Relaxed structures: Rh2Si on InAlAs2(110)

The contact is strained to fit the semiconductor's face, in one or more orientations, and the learned potential PET-MAD chose the terminations. DFT then relaxed each cell, with the semiconductor's middle held.

A periodic cell with two interfaces (Al21As39In18Rh56Si28), relaxed in r2SCAN:
162
Lattice="4.1556 5.9013 0 -8.3112 5.9013 0 -0.501 0.0714 41.6108" pbc="T T T"
Al -8.311 5.901 1.039
Al -4.156 5.901 1.039
Al 0 5.901 1.039
As -6.233 7.249 1.039
As -2.078 7.249 1.039
As 2.078 7.249 1.039
In -2.078 2.951 3.117
As -4.156 4.554 3.117
As 0 4.554 3.117
In -6.233 8.852 3.117
In -2.078 8.852 3.117
As -4.156 10.455 3.117
Al -8.311 5.901 5.194
Al -4.156 5.901 5.194
Al 0 5.901 5.194
As -6.233 7.249 5.194
As -2.078 7.249 5.194
As 2.078 7.249 5.194
As 0.007 4.521 7.239
In -2.08 2.933 7.282
As -4.143 4.563 7.277
In -6.218 8.844 7.279
In -2.069 8.871 7.26
As -4.148 10.465 7.282
Al -4.167 5.946 9.335
Al -0.018 5.866 9.294
As -2.057 7.228 9.299
As 2.073 7.195 9.344
Al -8.286 5.891 9.38
As -6.244 7.281 9.391
In -2.096 2.961 11.35
As -0.03 4.573 11.382
As -4.116 4.654 11.422
In -1.871 8.757 11.393
As -4.027 10.349 11.386
In -6.211 8.897 11.474
Al -0.536 5.876 13.413
As -2.385 1.625 13.65
As -3.028 7.675 13.649
As -6.972 7.636 13.692
Al -3.584 10.953 13.721
Al -4.298 5.212 13.862
Rh -0.587 8.335 13.879
Rh -0.57 0.856 15.054
Rh -2.2 5.802 15.287
Rh 0.904 5.883 15.41
Rh -6.192 6.175 15.406
Rh -3.21 9.326 15.549
Rh 1.411 2.997 15.699
Rh -2.45 2.656 15.819
Si -0.614 4.063 15.789
Si -5.237 10.501 15.828
Si -4.202 7.191 15.984
Rh -4.588 4.17 16.05
Si -0.82 7.632 16.053
Rh -0.836 5.569 17.739
Si -6.864 7.508 17.712
Rh -2.522 7.603 17.722
Rh -4.895 8.74 17.72
Rh -3.902 11.409 17.664
Rh -0.499 2.848 17.845
Si -2.932 4.496 17.8
Si 2.05 7.05 17.765
Si -2.093 9.928 17.809
Rh 1.685 4.783 17.868
Rh -4.866 6.014 17.968
Rh 0.08 8.284 18.079
Rh 1.548 2.854 19.843
Rh -0.677 1.093 19.911
Rh -2.335 3.168 19.923
Si -0.292 4.323 19.857
Si 3.051 4.718 19.878
Rh -2.691 5.863 19.866
Rh 0.828 6.399 19.923
Rh -3.323 9.322 19.875
Rh -4.86 4.106 19.978
Rh -6.574 6.077 20.019
Si -4.546 7.294 19.995
Si -1.158 7.65 20.017
Rh -0.485 2.952 21.934
Si -2.884 4.466 21.933
Rh 1.63 4.703 21.948
Si 2.098 7.04 21.934
Rh -0.854 5.636 21.955
Si -7.002 7.377 22.001
Rh -2.545 7.69 22
Rh 0.103 8.286 21.997
Rh -5.001 8.611 21.974
Si -2.072 9.985 22.017
Rh -4.051 11.213 22
Rh -4.704 5.911 22.055
Rh -2.333 3.154 23.937
Rh -0.654 1.136 23.986
Si -0.307 4.312 24.021
Rh -2.718 5.861 24.032
Rh 0.871 6.377 23.965
Si -1.133 7.606 24.023
Rh 1.545 2.844 24.061
Rh -4.85 4.03 24.101
Si 2.986 4.763 24.064
Si -4.526 7.31 24.119
Rh -3.391 9.381 24.083
Rh -6.526 6.079 24.154
Si -2.86 4.411 26.022
Rh 1.543 4.674 26.033
Rh -0.876 5.617 26.026
Rh 0.262 8.189 25.974
Rh -0.687 2.852 26.145
Si 2.111 6.871 26.108
Rh -2.427 7.79 26.149
Si -2.117 10.148 26.082
Rh -4.592 5.919 26.179
Si -6.963 7.523 26.177
Rh -4.099 11.412 26.249
Rh -4.927 8.69 26.31
Si -0.984 8.04 28.005
Si -0.763 4.208 28.104
Si -4.304 7.374 28.143
Si -5.343 10.541 28.078
Rh 1.256 3.122 28.205
Rh -2.908 3.149 28.321
Rh -2.348 5.989 28.318
Rh 0.63 6.209 28.274
Rh -6.358 6.312 28.27
Rh -2.975 9.481 28.359
Rh -0.852 1.005 28.637
Al -4.651 4.703 29.055
As -7.221 7.615 30.113
Al -3.76 11.111 30.05
As 1.553 7.535 30.155
As -2.996 7.668 30.21
Al -0.809 6.121 30.281
As -4.644 4.753 32.036
In 1.585 3.122 32.289
As -0.542 4.692 32.286
As -4.564 10.498 32.307
In -2.653 3.121 32.385
In -2.419 8.98 32.507
Al -4.675 5.911 34.247
Al 3.689 5.995 34.338
As -6.711 7.343 34.317
Al -0.487 5.975 34.371
As -2.582 7.246 34.406
As 1.591 7.309 34.355
In -2.579 3.022 36.416
In 1.577 3.022 36.416
As -4.657 4.625 36.416
As -0.501 4.625 36.416
In -2.579 8.923 36.416
As -4.657 10.526 36.416
Al -4.657 5.973 38.494
Al -0.501 5.973 38.494
Al 3.655 5.973 38.494
As -6.734 7.32 38.494
As -2.579 7.32 38.494
As 1.577 7.32 38.494
In -2.579 3.022 40.572
In 1.577 3.022 40.572
As -4.657 4.625 40.572
As -0.501 4.625 40.572
In -2.579 8.923 40.572
As -4.657 10.526 40.572
